Relaxed structures: R3c Ag3AsS3(11-20) on P-3m1 CaMg2As2(10-11)

2 cells of Ag3AsS3(11-20) on 3 of CaMg2As2(10-11), with [1-102] along [2-1-1-3]; the film is strained by −1.5% and −3.0% in the plane and +2.6% along its normal. The learned potential PET-MAD placed the film on the substrate, for up to three pairs of terminations. DFT then relaxed up to 6 Å on each side of the interface, with the rest of the substrate held and the rest of the film rigid, and the same atoms of each slab alone.

The interface (60 Ag, 56 As, 18 Ca, 36 Mg and 60 S atoms), relaxed in r2SCAN+rVV10:
230
Lattice="2.1677 8.031 0 -13.0063 0 0 0 0 60.48" pbc="T T F"
Mg -10.84 3.81 7.271
Mg -6.505 3.81 7.271
Mg -2.169 3.81 7.271
As -8.672 5.143 7.704
As -4.336 5.143 7.704
As -0.001 5.143 7.704
Ca -10.839 7.335 8.071
Ca -6.504 7.335 8.071
Ca -2.168 7.335 8.071
As -10.84 1.392 8.249
As -6.505 1.392 8.249
As -2.17 1.392 8.249
Mg -8.672 2.651 9.067
Mg -4.337 2.651 9.067
Mg -0.001 2.651 9.067
Mg -8.672 5.541 10.323
Mg -4.336 5.541 10.323
Mg -0.001 5.541 10.323
As -10.84 6.877 11.048
As -6.505 6.877 11.048
As -2.169 6.877 11.048
Ca -10.839 1.017 11.332
Ca -6.503 1.017 11.332
Ca -2.168 1.017 11.332
As -8.672 3.16 11.646
As -4.336 3.16 11.646
As -0.001 3.16 11.646
Mg -10.839 4.477 12.332
Mg -6.503 4.477 12.332
Mg -2.168 4.477 12.332
Mg -10.839 7.329 13.655
Mg -6.503 7.329 13.655
Mg -2.168 7.329 13.655
As -10.839 0.606 14.379
As -6.503 0.606 14.379
As -2.168 0.606 14.379
Ca -8.671 2.765 14.653
Ca -4.335 2.765 14.653
Ca 0 2.765 14.653
As -10.839 4.924 14.927
As -6.503 4.924 14.927
As -2.168 4.924 14.927
Mg -8.671 6.232 15.651
Mg -4.335 6.232 15.651
Mg 0 6.232 15.651
Mg -10.839 1.053 16.974
Mg -6.503 1.053 16.974
Mg -2.168 1.053 16.974
As -8.671 2.362 17.698
As -4.335 2.362 17.698
As 0 2.362 17.698
Ca -10.839 4.52 17.972
Ca -6.503 4.52 17.972
Ca -2.168 4.52 17.972
As -8.671 6.679 18.246
As -4.335 6.679 18.246
As 0 6.679 18.246
Mg -10.839 7.988 18.97
Mg -6.503 7.988 18.97
Mg -2.168 7.988 18.97
Mg -8.671 2.808 20.293
Mg -4.335 2.808 20.293
Mg 0 2.808 20.293
As -2.179 4.111 21.039
As -6.476 4.159 20.965
As -10.836 4.121 21.057
Ca -8.635 6.263 21.3
Ca -4.329 6.289 21.261
Ca -0.01 6.271 21.286
As -8.673 0.396 21.55
As 0.022 0.367 21.547
As -4.361 0.383 21.562
Mg -2.16 1.648 22.232
Mg -6.514 1.748 22.217
Mg -10.855 1.708 22.283
Mg -6.51 4.559 23.586
Mg -2.21 4.616 23.633
Mg -10.81 4.603 23.674
As -0.036 5.934 24.297
As -8.583 5.875 24.388
Ca -8.632 0.105 24.567
As -4.329 5.888 24.644
Ca -10.798 7.925 24.567
Ca -4.421 0.117 24.679
As -6.609 2.233 24.731
As -2.17 2.113 24.765
As -10.892 2.202 24.883
Mg -4.352 3.391 25.602
Mg -0.061 3.534 25.553
Mg -8.739 3.456 25.782
Ag -6.982 5.721 26.516
Ag -0.328 6.504 26.827
Ag -3.237 5.972 27.048
Ag -11.352 0.999 27.145
Ag -1.442 1.151 27.084
S -5 1.815 27.342
S -10.725 6.689 27.267
S -8.898 0.225 27.372
S -1.352 4.037 27.617
Ag -6.901 3.096 28.208
S -9.266 3.693 28.383
S -5.427 5.447 28.823
As -9.219 5.989 28.771
S -1.662 7.198 28.877
As -5.225 7.785 28.949
As -3.608 1.405 29.078
S 0.172 1.57 29.135
As 0.116 3.866 29.307
Ag -3.57 4.609 30.226
Ag -10.852 0.791 30.326
S -5.16 2.058 30.651
Ag -8.505 2.681 30.708
S -10.573 6.07 30.653
S -8.586 0.135 30.852
Ag -0.948 0.382 30.976
S -1.33 3.943 31.031
Ag -6.509 4.838 30.976
Ag -1.127 6.401 31.259
Ag -10.925 4.048 31.954
Ag -5.7 0.131 32.05
Ag -3.76 2.552 32.578
Ag -9.179 6.568 32.578
S -11.601 1.838 32.686
S -4.014 5.853 32.686
S -2.509 0.083 32.806
S -7.928 4.099 32.806
Ag -0.684 2.877 33.376
Ag -6.104 6.893 33.376
S -6.478 1.39 34.352
S 1.109 5.405 34.352
As -10.223 1.656 34.503
As -6.428 3.66 34.475
As -2.636 5.671 34.503
As 1.159 7.675 34.475
S -2.683 3.401 34.627
S -8.103 7.417 34.627
Ag -4.478 0.862 35.6
Ag -9.897 4.877 35.6
S -11.722 2.086 36.176
S -4.135 6.101 36.176
S -7.803 3.848 36.293
S -0.216 7.864 36.293
Ag -7.552 0.537 36.401
Ag 0.035 4.553 36.401
Ag -1.881 2.094 37.005
Ag -7.301 6.11 37.005
Ag -12.18 0.081 37.47
Ag -4.593 4.097 37.47
Ag -10.263 2.552 38.074
Ag -2.676 6.568 38.074
S -5.098 1.838 38.183
S -10.517 5.853 38.183
S -9.012 0.083 38.302
S -1.425 4.099 38.302
Ag -7.187 2.877 38.873
Ag 0.4 6.893 38.873
S 0.025 1.39 39.849
S -5.394 5.405 39.849
As -3.72 1.656 39.999
As 0.075 3.66 39.971
As -9.139 5.671 39.999
As -5.344 7.675 39.971
S -9.187 3.401 40.123
S -1.599 7.417 40.123
Ag -10.981 0.862 41.097
Ag -3.394 4.877 41.097
S -5.218 2.086 41.672
S -10.638 6.101 41.672
S -1.3 3.848 41.789
S -6.719 7.864 41.789
Ag -1.049 0.537 41.897
Ag -6.468 4.553 41.897
Ag -8.384 2.094 42.501
Ag -0.797 6.11 42.501
Ag -5.677 0.081 42.966
Ag -11.096 4.097 42.966
Ag -3.76 2.552 43.57
Ag -9.179 6.568 43.57
S -11.601 1.838 43.679
S -4.014 5.853 43.679
S -2.509 0.083 43.798
S -7.928 4.099 43.798
Ag -0.684 2.877 44.369
Ag -6.104 6.893 44.369
S -6.478 1.39 45.345
S 1.109 5.405 45.345
As -10.223 1.656 45.495
As -6.428 3.66 45.467
As -2.636 5.671 45.495
As 1.159 7.675 45.467
S -2.683 3.401 45.619
S -8.103 7.417 45.619
Ag -4.478 0.862 46.593
Ag -9.897 4.877 46.593
S -11.722 2.086 47.169
S -4.135 6.101 47.169
S -7.803 3.848 47.285
S -0.216 7.864 47.285
Ag -7.552 0.537 47.394
Ag 0.035 4.553 47.394
Ag -1.881 2.094 47.997
Ag -7.301 6.11 47.997
Ag -4.395 3.931 48.38
Ag -9.814 7.946 48.38
Ag -10.339 2.966 48.988
Ag -2.752 6.981 48.988
S -9.111 0.213 49.208
S -1.524 4.228 49.208
S -5.174 1.842 49.41
S -10.593 5.858 49.41
Ag -7.338 2.954 49.842
Ag 0.249 6.97 49.842
S -0.201 1.416 50.521
S -5.62 5.431 50.521
As -0.117 3.663 50.932
As -5.537 7.679 50.932
Ag -10.938 0.94 51.342
S -9.328 3.36 51.267
Ag -3.351 4.955 51.342
S -1.741 7.375 51.267
As -3.906 1.635 51.36
As -9.325 5.651 51.36
Ag -0.341 0.006 52.43
Ag -5.761 4.021 52.43
Ag -7.621 1.985 52.648
Ag -0.034 6 52.648
S -1.523 3.932 52.651
S -6.942 7.947 52.651
S -5.207 1.821 53.209
S -10.627 5.836 53.209

The strained slab of R3c Ag3AsS3(11-20) alone (60 Ag, 20 As and 60 S atoms), relaxed in r2SCAN+rVV10:
140
Lattice="2.1677 8.031 0 -13.0063 0 0 0 0 40.32" pbc="T T F"
S -1.434 3.85 6.945
S -6.855 7.866 6.943
Ag -11.443 0.001 7.507
S -5.352 1.936 7.504
Ag -3.855 4.016 7.507
S -10.772 5.952 7.504
Ag -9.556 2.03 7.739
Ag -1.969 6.045 7.74
Ag -7.165 2.975 8.84
As -0.116 3.655 8.772
Ag 0.422 6.991 8.842
As -5.537 7.669 8.771
S -0.14 1.36 8.861
S -5.56 5.375 8.861
As -3.926 1.663 9.203
As -9.345 5.679 9.202
S -9.464 3.444 9.65
S -1.878 7.459 9.651
Ag -11.162 0.96 10.318
Ag -3.574 4.977 10.318
S -1.397 3.863 10.725
S -6.816 7.878 10.725
S -5.313 2.254 10.936
S -10.732 6.269 10.936
Ag -1.13 0.962 11.159
Ag -6.548 4.976 11.159
Ag -8.25 1.959 11.74
Ag -0.662 5.974 11.742
Ag -5.854 0.161 12.144
Ag -11.271 4.175 12.144
Ag -3.767 2.558 12.756
Ag -9.186 6.574 12.756
S -11.608 1.844 12.865
S -4.021 5.86 12.865
S -2.516 0.09 12.984
S -7.935 4.105 12.984
Ag -0.691 2.884 13.555
Ag -6.111 6.899 13.555
S -6.485 1.396 14.531
S 1.102 5.412 14.531
As -10.23 1.662 14.682
As -6.435 3.666 14.653
As -2.643 5.678 14.682
As 1.152 7.682 14.653
S -2.69 3.408 14.806
S -8.11 7.423 14.806
Ag -4.484 0.868 15.779
Ag -9.904 4.884 15.779
S -11.728 2.092 16.355
S -4.141 6.108 16.355
S -7.81 3.855 16.472
S -0.223 7.87 16.472
Ag -7.559 0.543 16.58
Ag 0.028 4.559 16.58
Ag -1.888 2.1 17.183
Ag -7.308 6.116 17.183
Ag -12.187 0.088 17.649
Ag -4.6 4.103 17.649
Ag -10.27 2.558 18.253
Ag -2.683 6.574 18.253
S -5.105 1.844 18.362
S -10.524 5.86 18.362
S -9.019 0.09 18.481
S -1.432 4.105 18.481
Ag -7.194 2.884 19.052
Ag 0.393 6.899 19.052
S 0.018 1.396 20.027
S -5.401 5.412 20.027
As 0.068 3.666 20.15
As -5.351 7.682 20.15
As -3.727 1.662 20.178
As -9.146 5.678 20.178
S -9.193 3.408 20.302
S -1.606 7.423 20.302
Ag -10.988 0.868 21.275
Ag -3.401 4.884 21.275
S -5.225 2.092 21.851
S -10.645 6.108 21.851
S -1.306 3.855 21.968
S -6.726 7.87 21.968
Ag -1.056 0.543 22.076
Ag -6.475 4.559 22.076
Ag -8.391 2.1 22.68
Ag -0.804 6.116 22.68
Ag -5.684 0.088 23.145
Ag -11.103 4.103 23.145
Ag -3.767 2.558 23.749
Ag -9.186 6.574 23.749
S -11.608 1.844 23.858
S -4.021 5.86 23.858
S -2.516 0.09 23.977
S -7.935 4.105 23.977
Ag -0.691 2.884 24.548
Ag -6.111 6.899 24.548
S -6.485 1.396 25.524
S 1.102 5.412 25.524
As -6.435 3.666 25.646
As 1.152 7.682 25.646
As -10.23 1.662 25.674
As -2.643 5.678 25.674
S -2.69 3.408 25.798
S -8.11 7.423 25.798
Ag -4.484 0.868 26.772
Ag -9.904 4.884 26.772
S -11.728 2.092 27.347
S -4.141 6.108 27.347
S -7.81 3.855 27.464
S -0.223 7.87 27.464
Ag -7.559 0.543 27.573
Ag 0.028 4.559 27.573
Ag -1.888 2.1 28.176
Ag -7.308 6.116 28.176
Ag -4.402 3.937 28.559
Ag -9.821 7.953 28.559
Ag -10.346 2.972 29.166
Ag -2.759 6.987 29.166
S -9.118 0.219 29.387
S -1.531 4.235 29.387
S -5.181 1.849 29.589
S -10.6 5.864 29.589
Ag -7.345 2.961 30.021
Ag 0.242 6.976 30.021
S -0.208 1.422 30.7
S -5.627 5.438 30.7
As -0.124 3.67 31.11
As -5.544 7.685 31.11
S -9.335 3.366 31.446
S -1.748 7.382 31.446
Ag -10.945 0.946 31.52
As -3.913 1.642 31.539
Ag -3.358 4.962 31.52
As -9.332 5.657 31.539
Ag -0.348 0.012 32.609
Ag -5.767 4.028 32.609
Ag -7.628 1.991 32.827
S -1.529 3.938 32.83
Ag -0.041 6.006 32.827
S -6.949 7.954 32.83
S -5.214 1.827 33.388
S -10.634 5.843 33.388
